Relaxed structures from a DFT study of interstitial H in amorphous In-Ga oxide (In:Ga = 1:1)

They can include metastable forms and reference structures, such as a clean host or a free molecule. Learned potentials proposed many of the starting structures, and made any amorphous part.

A periodic cell (Ga36HIn36O108, charge -1), relaxed in r2SCAN:
181
Lattice="13.2056 0 0 0 13.2056 0 0 0 13.2056" pbc="T T T"
O 12.247 3.295 0.013
Ga 1.902 6.472 0.162
In 10.663 4.742 0.526
In 1.04 3.288 0.629
O 6.414 8.519 0.597
Ga 12.566 8.747 0.596
O 7.345 3.337 0.703
O 9.624 1.899 0.833
O 9.29 6.478 0.817
O 4.579 3.229 0.858
In 6.557 12.829 0.966
Ga 6.029 4.561 1.069
O 2.888 7.678 1.111
Ga 2.408 9.443 1.074
O 1.666 5.142 1.422
O 1.722 11.871 1.445
O 4.539 0.146 1.505
O 11.797 11.158 1.474
In 11.45 1.44 1.619
O 0.649 9.463 1.699
Ga 7.465 9.58 1.702
O 5.045 5.952 1.85
O 7.769 11.386 1.799
O 2.211 1.9 1.863
H 12.113 5.42 1.855
O 9.285 9.358 1.887
Ga 4.061 1.896 2.032
Ga 9.953 7.673 2.044
In 4.848 8.041 1.999
O 11.76 8.042 2.092
O 3.777 9.941 2.194
In 8.349 2.489 2.399
O 12.958 2.726 2.431
In 9.801 11.37 2.445
Ga 0.191 11.53 2.444
O 10.006 4.152 2.501
O 6.983 0.906 2.651
In 3.657 11.908 2.72
O 10.196 0.203 2.825
O 6.78 4.473 2.943
O 12.939 0.086 2.969
Ga 0.95 1.472 3.131
O 6.505 8.949 3.134
In 2.296 5.811 3.354
Ga 12.979 8.673 3.424
In 11.971 4.425 3.45
O 9.41 7.015 3.643
Ga 5.363 5.558 3.66
O 4.489 1.862 3.842
O 3.985 7.179 3.806
In 8.549 5.095 3.89
O 0.941 7.367 3.893
O 0.226 10.501 4.03
O 3.839 4.546 4.079
Ga 5.968 0.732 4.175
O 2.288 12.373 4.232
O 5.119 12.232 4.306
O 8.612 2.986 4.438
O 0.735 4.692 4.535
O 10.433 11.167 4.545
In 11.285 0.105 4.571
O 6.607 6.559 4.726
Ga 7.088 8.36 4.749
O 1.468 1.78 4.841
O 11.672 2.55 4.821
O 11.761 8.668 4.894
O 11.489 5.774 5.089
Ga 4.202 3.207 5.337
Ga 10.214 7.538 5.255
O 7.635 11.679 5.284
O 8.714 8.885 5.416
Ga 2.627 0.503 5.511
Ga 1.547 11.08 5.491
Ga 9.921 2.481 5.555
In 3.967 8.096 5.632
Ga 12 10.467 5.633
Ga 5.864 11.138 5.617
In 0.197 6.517 5.686
O 9.693 0.659 5.841
O 6.68 1.123 5.823
O 5.777 9.269 5.77
O 12.583 12.399 5.831
In 0.292 3.174 5.941
O 5.892 3.808 5.861
O 8.869 5.533 5.886
Ga 9.119 10.632 5.869
O 2.847 9.82 5.964
O 3.819 1.558 6.362
O 2.298 6.866 6.359
Ga 8.057 0.058 6.474
In 6.898 5.643 6.673
O 0.338 10.288 6.745
O 3.123 3.912 6.834
O 2.1 12.465 6.815
O 4.882 6.603 7.015
Ga 6.686 2.663 7.137
In 10.605 5.176 7.073
O 10.49 7.336 7.051
O 10.691 10.35 7.08
O 10.225 3.115 7.221
Ga 3.295 5.659 7.393
O 5.472 11.646 7.366
O 0.261 1.895 7.537
O 12.9 4.736 7.455
O 0.053 7.651 7.466
O 8.596 11.699 7.545
In 1.724 8.94 7.635
In 13.057 13.086 7.728
O 7.418 7.224 8.024
O 7.87 1.283 8.051
Ga 3.485 2.373 8.085
O 7.416 4.187 8.079
In 3.598 12.03 8.261
O 5.298 2.65 8.444
In 11.465 8.618 8.351
O 11.026 0.027 8.458
O 3.58 8.71 8.604
Ga 10.253 11.576 8.598
In 5.531 7.932 8.68
In 9.808 1.787 8.823
In 6.995 11.245 8.886
O 10.162 5.7 9.03
In 0.502 6.189 8.953
O 3.503 0.702 9.124
O 2.568 5.789 9.07
In 13.098 3.203 9.158
Ga 8.826 7.002 9.16
O 2.226 2.943 9.369
O 0.879 12.416 9.383
O 9.7 8.556 9.527
O 11.562 10.529 9.633
O 1.203 9.542 9.683
O 6.356 9.529 9.767
In 6.099 1.421 9.876
O 11.033 3.25 9.851
O 5.456 6.308 9.943
O 12.48 7.537 9.901
In 6.599 4.619 9.981
Ga 0.105 10.935 10.144
O 3.754 11.184 10.125
O 8.926 11.438 10.083
O 6.227 12.645 10.139
In 1.839 1.032 10.446
O 13.1 1.613 10.51
O 0.52 4.755 10.466
O 7.383 2.842 10.619
Ga 2.443 4.465 10.582
Ga 10.127 4.836 10.646
In 3.061 9.292 10.622
O 8.309 5.932 10.72
O 9.719 1.051 10.909
O 4.436 4.179 11.01
In 9.884 9.728 11.219
In 4.549 12.518 11.523
Ga 8.961 12.679 11.496
Ga 4.629 6.263 11.598
Ga 12.175 7.222 11.614
O 4.969 1.37 11.704
In 11.467 2.089 11.692
O 4.515 8.201 11.65
O 11.102 5.836 11.911
O 2.788 5.961 11.864
In 6.157 9.534 11.894
O 8.173 8.873 12.003
O 0.002 11.305 12.016
O 2.552 13.111 12.035
O 2.255 2.993 12.122
O 9.755 3.734 12.093
Ga 4.124 2.873 12.285
In 8.282 2.302 12.405
O 11.438 8.816 12.369
O 7.679 0.257 12.542
O 10.065 11.509 12.451
O 6.134 5.677 12.639
In 7.857 6.898 12.585
O 2.465 10.117 12.569
O 5.63 11.331 12.836
Ga 1.653 11.766 12.795
O 0.339 7.372 12.893
Ga 11.747 11.948 12.978
O 12.086 0.509 13.083

A periodic cell (Ga36HIn36O108, charge -1), relaxed in HSE06:
181
Lattice="13.2056 0 0 0 13.2056 0 0 0 13.2056" pbc="T T T"
O 12.259 3.311 0.008
Ga 1.917 6.475 0.176
In 10.666 4.738 0.526
In 1.037 3.316 0.649
O 6.39 8.555 0.596
Ga 12.571 8.714 0.597
O 7.353 3.383 0.686
O 9.303 6.495 0.804
O 9.612 1.952 0.889
O 4.6 3.216 0.858
In 6.565 12.83 0.957
Ga 6.022 4.578 1.063
O 2.915 7.704 1.074
Ga 2.411 9.459 1.06
O 1.686 5.157 1.45
O 1.716 11.856 1.432
O 4.548 0.142 1.522
O 11.801 11.155 1.466
In 11.431 1.433 1.624
O 0.653 9.439 1.689
Ga 7.454 9.584 1.706
O 7.77 11.385 1.788
O 2.208 1.923 1.88
H 12.15 5.412 1.858
O 5.068 5.963 1.871
O 9.272 9.35 1.893
Ga 4.061 1.894 2.036
In 4.841 8.045 2.007
Ga 9.949 7.669 2.055
O 11.754 8.045 2.096
O 3.781 9.955 2.175
In 8.3 2.545 2.402
O 12.936 2.714 2.422
In 9.803 11.344 2.441
Ga 0.191 11.525 2.439
O 10.012 4.211 2.506
O 6.982 0.921 2.633
In 3.668 11.905 2.725
O 10.22 0.155 2.802
O 6.806 4.487 2.948
O 12.946 0.076 2.97
Ga 0.934 1.476 3.127
O 6.516 8.916 3.129
In 11.969 4.434 3.448
In 2.295 5.796 3.396
Ga 12.985 8.663 3.426
Ga 5.378 5.558 3.67
O 9.416 7.018 3.659
O 4.511 1.876 3.837
O 3.968 7.185 3.804
In 8.563 5.104 3.913
O 0.92 7.339 3.905
O 0.236 10.492 4.018
O 3.857 4.557 4.109
Ga 5.977 0.732 4.165
O 2.308 12.356 4.235
O 5.143 12.226 4.289
O 8.637 2.996 4.42
O 0.73 4.671 4.549
O 10.428 11.151 4.54
In 11.271 0.07 4.553
O 1.424 1.756 4.848
O 11.667 2.556 4.809
O 6.592 6.557 4.753
Ga 7.082 8.353 4.756
O 11.756 8.678 4.885
O 11.495 5.762 5.101
Ga 10.225 7.556 5.26
O 7.65 11.67 5.291
Ga 4.229 3.205 5.352
O 8.706 8.878 5.428
Ga 2.598 0.497 5.514
Ga 9.928 2.475 5.546
Ga 1.56 11.056 5.482
In 3.967 8.076 5.637
Ga 12 10.46 5.636
Ga 5.88 11.137 5.603
In 0.201 6.491 5.701
O 5.763 9.273 5.741
O 9.7 0.656 5.813
O 6.691 1.108 5.816
O 12.558 12.392 5.831
In 0.242 3.156 5.934
O 5.92 3.793 5.875
O 8.852 5.518 5.907
Ga 9.122 10.622 5.871
O 2.833 9.779 5.963
O 3.79 1.561 6.345
O 2.304 6.832 6.349
Ga 8.072 0.06 6.468
In 6.893 5.642 6.699
O 0.341 10.281 6.725
O 2.113 12.436 6.804
O 3.187 3.913 6.867
O 4.884 6.62 7.035
O 10.509 7.329 7.048
In 10.595 5.177 7.072
O 10.684 10.341 7.081
Ga 6.695 2.653 7.158
O 10.229 3.117 7.208
Ga 3.306 5.66 7.409
O 5.487 11.629 7.353
O 0.232 1.896 7.54
O 12.904 4.731 7.456
O 0.068 7.645 7.466
In 1.717 8.946 7.638
O 8.589 11.7 7.551
In 13.021 13.093 7.708
O 7.912 1.306 8.03
Ga 3.489 2.368 8.087
O 7.364 4.197 8.118
O 7.407 7.222 8.051
In 3.636 12.044 8.225
O 11.008 0.017 8.449
O 5.306 2.57 8.44
In 11.46 8.598 8.363
O 3.566 8.696 8.608
Ga 10.243 11.564 8.598
In 5.521 7.938 8.704
In 9.836 1.788 8.815
In 0.517 6.181 8.943
In 6.995 11.257 8.889
O 10.129 5.682 9.024
O 3.447 0.687 9.084
O 2.567 5.782 9.076
In 13.116 3.207 9.163
Ga 8.811 6.993 9.184
O 2.233 2.932 9.386
O 0.809 12.427 9.364
O 9.713 8.529 9.551
O 11.549 10.513 9.623
O 1.199 9.56 9.675
O 11.046 3.248 9.842
O 6.343 9.551 9.763
In 6.12 1.446 9.923
O 12.49 7.516 9.892
In 6.603 4.637 10.023
O 5.464 6.318 9.961
Ga 0.083 10.936 10.135
O 3.736 11.204 10.089
O 8.921 11.44 10.087
O 6.2 12.669 10.099
In 1.811 0.984 10.394
O 0.525 4.757 10.449
O 13.111 1.635 10.522
Ga 2.442 4.459 10.598
Ga 10.144 4.831 10.645
In 3.056 9.322 10.603
O 7.372 2.863 10.67
O 8.312 5.93 10.745
O 9.734 1.06 10.906
O 4.447 4.18 11.013
In 9.875 9.716 11.228
In 4.534 12.523 11.49
Ga 8.983 12.688 11.492
Ga 4.621 6.295 11.601
Ga 12.183 7.212 11.606
O 4.51 8.232 11.617
O 4.937 1.367 11.693
In 11.483 2.104 11.691
O 11.107 5.831 11.909
O 2.798 5.964 11.876
In 6.15 9.544 11.892
O 8.158 8.868 11.995
O 13.202 11.334 12
O 2.537 13.107 11.999
O 9.783 3.721 12.091
O 2.259 3.053 12.16
Ga 4.117 2.883 12.286
In 8.307 2.31 12.429
O 11.456 8.81 12.359
O 10.074 11.499 12.431
O 7.704 0.27 12.546
In 7.86 6.905 12.592
O 2.455 10.127 12.552
O 6.122 5.722 12.653
O 5.641 11.362 12.791
Ga 1.648 11.771 12.784
O 0.337 7.344 12.897
Ga 11.744 11.945 12.978
O 12.028 0.514 13.083

A periodic cell (Ga36HIn36O108, charge -1), relaxed in r2SCAN:
181
Lattice="13.2056 0 0 0 13.2056 0 0 0 13.2056" pbc="T T T"
O 6.205 8.435 0.392
In 10.448 4.72 0.484
In 0.945 3.258 0.601
Ga 5.784 4.48 0.694
Ga 12.511 8.787 0.685
O 7.003 3.125 0.808
O 4.312 3.229 0.772
O 9.111 6.531 0.811
In 6.554 12.803 1.008
O 9.623 2.626 1.095
O 1.609 5.152 1.18
O 2.846 7.522 1.325
Ga 2.401 9.3 1.274
Ga 7.621 9.473 1.273
O 11.849 11.105 1.488
O 1.749 11.848 1.486
O 4.55 0.177 1.581
In 11.316 1.538 1.617
O 7.793 11.289 1.657
O 9.4 9.279 1.816
O 0.634 9.466 1.794
O 2.121 1.911 1.904
O 5.574 5.882 1.853
Ga 3.962 1.912 2.05
In 4.959 7.964 2.021
Ga 9.964 7.53 2.116
O 11.761 7.99 2.167
O 3.811 9.881 2.291
O 12.868 2.763 2.43
In 9.785 11.282 2.383
O 10.667 5.237 2.472
Ga 0.221 11.538 2.493
In 8.068 2.548 2.573
O 10.159 0.157 2.69
In 3.668 11.877 2.728
O 7.04 0.781 2.789
O 6.774 8.779 2.837
O 12.899 0.088 3.001
In 2.348 5.908 3.128
Ga 0.866 1.503 3.175
O 7.086 4.233 3.391
Ga 12.973 8.69 3.455
In 11.997 4.305 3.725
Ga 5.581 5.39 3.652
O 4.072 7.119 3.75
O 4.498 1.892 3.839
O 3.909 4.515 3.815
O 9.274 7.217 3.811
O 0.976 7.409 3.864
O 9.561 3.157 4.029
In 8.822 5.189 3.981
O 0.201 10.516 4.082
Ga 5.92 0.729 4.249
O 2.265 12.316 4.22
O 0.763 4.779 4.447
O 5.055 12.276 4.409
In 11.235 0.031 4.497
Ga 7.244 8.345 4.533
O 10.411 11.181 4.523
O 6.639 6.571 4.733
O 1.603 1.762 4.801
O 11.992 2.584 5.033
O 11.79 8.691 4.978
Ga 4.069 3.238 5.23
O 11.454 5.851 5.225
O 7.629 11.816 5.334
Ga 10.219 7.714 5.375
O 5.84 9.307 5.432
Ga 2.648 0.4 5.52
In 4.075 8.126 5.541
O 8.698 8.994 5.503
Ga 1.597 11.033 5.507
Ga 10.209 2.526 5.633
In 0.215 6.572 5.641
Ga 5.893 11.135 5.629
Ga 12.03 10.505 5.68
O 9.704 0.755 5.759
O 6.772 1.307 5.795
Ga 9.118 10.733 5.9
O 12.516 12.405 5.861
In 0.736 3.285 6.012
O 5.663 3.884 5.962
O 8.818 5.313 6.019
O 2.918 9.813 5.953
O 2.265 7.012 6.31
O 3.797 1.535 6.353
O 2.787 4.018 6.421
Ga 8.092 0.163 6.493
In 6.828 5.691 6.699
O 0.379 10.259 6.756
O 2.171 12.369 6.846
O 4.818 6.655 6.975
Ga 3.26 5.653 7.14
O 10.717 10.383 7.104
Ga 6.56 2.729 7.167
In 10.589 5.226 7.162
O 10.333 7.393 7.184
O 10.294 3.117 7.339
O 5.498 11.512 7.415
O 0.349 1.852 7.464
O 12.873 4.722 7.507
O 13.193 7.617 7.498
In 1.729 8.838 7.575
O 8.662 11.778 7.557
In 13.08 13.077 7.734
O 7.296 7.27 8.025
O 7.881 1.285 8.105
O 7.269 4.196 8.125
Ga 3.596 1.726 8.178
In 11.476 8.665 8.413
In 3.584 11.432 8.363
O 11.034 0.082 8.489
O 5.26 2.399 8.47
O 3.604 8.94 8.534
Ga 10.296 11.612 8.642
O 2.487 5.646 8.793
In 9.776 1.802 8.905
In 5.444 7.865 8.932
In 7.074 11.258 8.887
In 12.978 3.099 9.014
In 0.458 6.162 9
O 9.921 5.68 9.099
Ga 8.766 7.197 9.102
O 3.53 0.192 9.232
O 2.346 2.593 9.236
O 0.894 12.315 9.366
O 9.694 8.684 9.579
O 1.163 9.457 9.677
O 6.617 9.484 9.741
O 11.583 10.545 9.654
O 5.141 5.967 9.776
In 6.271 1.406 9.936
O 12.352 7.414 9.936
O 11.038 3.278 9.983
Ga 2.444 4.269 10.065
In 6.815 4.814 10.118
O 8.99 11.526 10.13
Ga 0.119 10.876 10.172
O 13.028 1.44 10.294
O 0.611 4.525 10.328
O 6.399 12.627 10.258
O 3.939 10.83 10.357
In 1.771 0.846 10.501
O 7.386 2.909 10.672
Ga 10.271 4.885 10.677
O 8.038 6.474 10.687
In 2.895 8.958 10.766
O 9.72 1.154 11.02
O 3.853 4.23 11.201
O 4.777 8.102 11.218
O 2.426 6.845 11.348
In 9.818 9.774 11.324
In 4.54 12.522 11.411
Ga 4.372 6.175 11.513
O 4.875 1.406 11.595
In 11.621 1.972 11.646
Ga 8.969 12.741 11.566
Ga 12.206 7.276 11.705
In 6.05 9.682 11.77
O 9.278 4.183 12.045
O 11.261 5.771 11.971
O 0.041 11.285 12.046
O 2.558 12.891 12.018
O 1.963 2.447 12.164
Ga 3.785 2.71 12.251
O 6.176 5.417 12.327
O 11.419 8.854 12.406
O 8.135 9.204 12.403
In 8.259 2.445 12.506
O 10.095 11.575 12.506
In 7.63 6.999 12.644
O 7.819 0.379 12.733
O 2.446 9.871 12.72
O 5.602 11.417 12.851
Ga 1.729 11.563 12.857
O 0.308 7.434 13.007
Ga 11.796 11.925 13.021
H 3.868 5.952 13.073
Ga 2.01 6.543 13.149
O 12.004 0.515 13.152
O 12.101 3.275 13.189

A periodic cell (Ga36HIn36O108, charge -1), relaxed in HSE06:
181
Lattice="13.2056 0 0 0 13.2056 0 0 0 13.2056" pbc="T T T"
O 12.21 3.305 0.034
Ga 1.769 6.457 0.137
In 10.553 4.67 0.496
O 6.368 8.382 0.518
In 1.012 3.272 0.647
Ga 12.485 8.867 0.631
O 4.347 3.295 0.814
Ga 5.939 4.43 0.848
O 9.25 6.437 0.854
O 6.904 2.849 0.978
O 2.889 7.598 1.04
Ga 2.427 9.364 1.006
In 6.598 12.802 0.987
O 9.613 2.649 1.186
O 1.572 5.145 1.44
O 11.83 11.046 1.368
O 1.702 11.921 1.402
O 4.589 0.136 1.539
In 11.309 1.548 1.588
Ga 7.469 9.433 1.614
O 0.687 9.454 1.704
O 7.75 11.248 1.698
O 9.284 9.224 1.847
O 2.163 1.852 1.851
Ga 4.019 1.882 1.987
O 5.557 5.804 2.013
In 4.861 7.851 1.963
O 3.836 9.912 2.037
Ga 10 7.529 2.115
O 11.755 8.074 2.121
In 9.775 11.245 2.324
O 12.921 2.652 2.432
Ga 0.213 11.456 2.402
O 10.823 5.12 2.499
O 10.177 0.101 2.605
In 3.653 11.836 2.642
In 8.117 2.442 2.668
O 7.098 0.666 2.823
O 12.903 13.204 2.942
O 6.514 8.814 3.046
Ga 0.909 1.373 3.125
O 7.282 4.275 3.355
In 2.337 5.796 3.369
Ga 12.98 8.637 3.445
In 12.129 4.147 3.734
O 3.822 7.25 3.681
O 4.563 1.89 3.772
Ga 5.736 5.248 3.774
O 9.35 7.156 3.799
O 0.825 7.257 3.913
O 9.635 3.049 4.046
In 9.088 5.105 3.976
O 0.211 10.464 4.009
O 3.997 4.561 4.069
O 2.278 12.27 4.144
Ga 5.92 0.654 4.223
O 10.353 11.159 4.45
O 4.99 12.234 4.388
In 11.222 13.194 4.406
O 0.877 4.627 4.534
Ga 7.04 8.35 4.708
O 1.611 1.701 4.761
O 6.454 6.602 4.872
O 11.724 8.737 4.902
O 12.052 2.393 5.037
O 11.521 5.561 5.216
Ga 4.209 3.157 5.3
Ga 10.124 7.874 5.323
O 7.557 11.772 5.299
Ga 2.721 0.379 5.418
Ga 1.581 10.98 5.427
O 8.593 9.019 5.461
Ga 10.272 2.407 5.629
In 3.991 7.982 5.571
Ga 11.992 10.497 5.645
Ga 5.824 11.13 5.644
O 9.689 0.662 5.701
In 0.188 6.416 5.729
O 5.712 9.28 5.671
O 6.738 1.257 5.757
Ga 9.063 10.764 5.847
O 12.479 12.385 5.783
O 5.844 3.838 5.916
O 2.805 9.671 5.896
O 8.775 5.289 5.988
In 0.752 3.166 6.057
O 3.83 1.516 6.303
O 2.277 6.79 6.298
Ga 8.053 0.161 6.457
O 2.967 3.831 6.744
O 0.34 10.289 6.707
O 2.175 12.362 6.714
In 6.859 5.665 6.765
O 10.421 7.38 7.026
O 10.63 10.391 7.03
In 10.562 5.188 7.076
O 4.808 6.574 7.111
Ga 6.657 2.74 7.228
O 10.27 3.101 7.269
Ga 3.225 5.595 7.357
O 5.459 11.633 7.391
O 13.05 4.71 7.456
O 0.02 7.629 7.471
O 8.557 11.788 7.539
O 0.428 1.84 7.578
In 1.695 8.907 7.586
In 12.982 13.11 7.631
O 7.886 1.379 8.01
Ga 3.431 2.269 8.062
O 7.349 7.269 8.065
In 3.572 11.99 8.224
O 7.204 4.268 8.275
O 10.982 0.058 8.387
O 5.223 2.53 8.409
In 11.447 8.609 8.376
O 3.516 8.727 8.605
Ga 10.213 11.606 8.573
In 5.446 7.913 8.78
In 9.788 1.805 8.863
In 6.971 11.294 8.912
O 2.523 5.748 9.023
O 10.186 5.765 8.999
In 0.468 6.185 8.988
O 3.414 0.639 9.072
In 13.068 3.183 9.112
Ga 8.802 7.045 9.141
O 0.802 12.441 9.276
O 2.231 2.908 9.368
O 9.68 8.595 9.515
O 1.12 9.602 9.609
O 11.515 10.551 9.57
O 11.016 3.302 9.831
O 6.326 9.567 9.755
In 6.054 1.489 9.931
O 12.455 7.537 9.936
Ga 0.034 10.994 10.082
O 3.748 11.22 10.098
O 8.9 11.483 10.08
O 5.491 6.456 10.242
O 6.271 12.72 10.185
In 6.583 4.718 10.303
In 1.755 0.976 10.359
O 0.449 4.698 10.413
O 13.042 1.606 10.482
Ga 2.368 4.461 10.547
Ga 10.111 4.888 10.62
In 2.933 9.388 10.572
O 7.325 2.839 10.729
O 8.385 6.014 10.693
O 9.735 1.062 10.868
O 4.309 4.22 11.024
In 9.805 9.747 11.22
In 4.524 12.539 11.499
Ga 8.948 12.744 11.495
In 11.443 2.155 11.641
O 4.359 8.391 11.616
O 4.875 1.39 11.697
O 2.465 6.087 11.695
Ga 4.325 6.459 11.683
Ga 12.111 7.255 11.658
O 11.079 5.82 11.933
In 6.101 9.534 11.871
O 13.15 11.453 11.937
O 9.699 3.7 12.023
O 8.12 8.872 12.012
O 2.507 13.097 11.963
O 2.125 3.003 12.111
Ga 3.972 2.877 12.233
O 11.389 8.87 12.358
O 10.008 11.513 12.44
O 2.308 10.104 12.535
In 8.147 2.472 12.589
O 6.807 5.087 12.579
In 7.861 6.877 12.605
O 7.858 0.368 12.728
O 5.664 11.382 12.778
Ga 1.605 11.78 12.77
Ga 11.687 11.978 12.945
O 0.216 7.408 12.977
O 11.804 0.565 13.076
H 4.688 6.132 13.147

A periodic cell (Ga36HIn36O108, charge -1), relaxed in r2SCAN:
181
Lattice="13.2056 0 0 0 13.2056 0 0 0 13.2056" pbc="T T T"
O 12.255 3.243 0.133
Ga 1.807 6.418 0.179
In 6.468 12.925 0.487
O 7.44 4.505 0.563
In 10.498 4.591 0.584
O 6.213 8.68 0.617
Ga 12.476 8.677 0.603
In 1.11 3.207 0.713
Ga 5.633 4.789 0.654
O 4.545 3.261 0.785
O 9.31 6.487 0.897
O 2.879 7.652 0.999
Ga 2.336 9.403 0.99
O 6.956 1.602 1.243
O 1.629 11.861 1.345
O 9.605 2.594 1.395
O 11.734 11.123 1.425
O 1.662 5.11 1.483
O 4.655 0.141 1.622
O 7.673 11.537 1.608
In 11.434 1.602 1.654
O 0.598 9.396 1.653
Ga 7.313 9.719 1.665
O 2.328 1.812 1.921
O 9.123 9.37 1.9
O 5.232 6.004 1.956
In 4.767 8.085 2.035
Ga 4.196 1.902 2.077
Ga 9.874 7.698 2.119
O 11.67 8.078 2.136
O 3.681 9.975 2.105
H 7.314 4.506 2.162
In 9.724 11.349 2.313
Ga 0.136 11.486 2.387
O 13.131 2.652 2.496
O 10.854 4.909 2.597
In 3.57 11.935 2.6
O 10.032 0.222 2.687
O 12.88 0.059 2.885
In 8.261 1.595 2.914
O 6.41 9.09 3.145
Ga 1.058 1.298 3.215
O 7.162 4.505 3.158
In 2.338 5.806 3.417
Ga 12.938 8.619 3.443
Ga 5.602 5.491 3.682
O 3.802 7.303 3.744
In 12.249 4.046 3.835
O 9.351 7.129 3.78
O 4.607 1.912 3.912
In 9.106 5.028 3.883
O 0.766 7.218 3.93
O 0.205 10.447 3.963
O 4.023 4.595 4.089
O 2.183 12.408 4.06
O 9.141 2.976 4.249
Ga 6.142 0.782 4.323
O 10.344 11.21 4.439
In 11.243 0.066 4.453
O 0.956 4.606 4.634
O 4.816 12.494 4.629
Ga 6.995 8.438 4.73
O 1.762 1.702 4.847
O 11.772 2.159 4.781
O 6.468 6.678 4.811
O 11.692 8.723 4.898
O 11.536 5.413 5.291
Ga 10.077 7.846 5.322
O 7.494 11.785 5.263
Ga 3.066 0.386 5.354
Ga 4.298 3.24 5.384
Ga 1.502 11.117 5.378
O 8.582 9.029 5.452
Ga 10.123 2.38 5.625
In 3.932 8.112 5.603
Ga 11.964 10.482 5.626
Ga 5.757 11.2 5.652
O 12.596 12.345 5.658
O 9.613 0.603 5.785
In 0.149 6.376 5.793
O 5.692 9.328 5.762
Ga 9.035 10.788 5.794
O 8.758 5.345 5.89
O 2.783 9.839 5.866
O 5.937 3.799 6.009
O 6.632 1.175 6.129
In 1.179 3.222 6.235
O 2.233 6.921 6.388
O 3.872 1.637 6.485
Ga 8.04 0.123 6.63
In 6.865 5.641 6.694
O 0.322 10.35 6.711
O 2.2 12.476 6.653
O 3.103 4.013 6.755
O 4.83 6.629 6.983
O 10.41 7.322 7.01
O 10.614 10.33 6.991
In 10.43 5.17 7.104
O 10.368 3.07 7.254
Ga 6.705 2.671 7.359
Ga 3.258 5.735 7.433
O 5.433 11.569 7.415
O 0.311 1.874 7.525
O 0.048 4.726 7.498
O 13.158 7.626 7.505
In 1.632 8.918 7.516
O 8.559 11.714 7.513
In 13.151 13.054 7.514
O 7.366 7.211 8.048
O 7.39 4.22 8.213
In 3.518 11.871 8.163
O 11.118 13.105 8.218
O 8.017 1.3 8.277
Ga 3.697 2.111 8.307
In 11.386 8.517 8.415
O 3.484 8.717 8.501
Ga 10.267 11.507 8.526
In 5.456 7.958 8.626
In 10.051 1.664 8.787
O 5.439 2.506 8.762
In 6.99 11.181 8.87
In 0.525 6.191 9.041
In 13.042 3.203 9.099
O 10.059 5.678 9.065
O 2.572 5.775 9.124
O 3.454 0.481 9.209
O 0.838 12.359 9.249
O 2.305 2.84 9.33
Ga 8.68 6.929 9.278
O 9.623 8.465 9.577
O 1.034 9.479 9.591
O 11.499 10.438 9.562
O 6.356 9.47 9.744
O 11.023 3.283 9.847
O 5.246 6.25 9.775
O 6.106 12.627 9.95
In 6.349 4.538 10.022
O 12.38 7.407 9.97
Ga 0.005 10.93 10.045
O 3.622 11.076 10.021
O 8.933 11.351 10.019
In 6.619 1.324 10.221
In 1.699 0.919 10.335
O 13.037 1.616 10.468
O 0.512 4.65 10.471
In 2.858 9.264 10.524
Ga 2.396 4.341 10.592
O 10.109 0.813 10.699
Ga 9.968 4.714 10.659
O 8.196 5.798 10.776
O 4.334 4.076 11.014
O 7.232 3.035 11.077
In 4.409 12.527 11.229
In 9.72 9.616 11.28
Ga 4.349 6.422 11.368
Ga 9.114 12.672 11.354
O 4.357 8.281 11.481
In 11.461 2.119 11.697
Ga 12.011 7.085 11.673
O 2.627 5.922 11.831
O 5.05 1.222 11.862
In 6.078 9.463 11.854
O 13.097 11.412 11.901
O 10.935 5.691 11.961
O 8.047 8.642 12.023
O 2.468 13.083 11.957
O 7.778 0.416 12.119
O 2.212 2.902 12.145
O 9.738 3.479 12.099
Ga 4.07 2.703 12.226
O 11.345 8.737 12.375
O 5.742 6.009 12.485
O 2.271 10.054 12.481
O 9.975 11.425 12.455
O 5.546 11.371 12.585
In 7.787 6.63 12.702
Ga 1.563 11.739 12.709
Ga 11.657 11.942 12.948
In 8.043 2.585 12.97
O 0.177 7.217 12.965
O 11.77 0.524 13.136
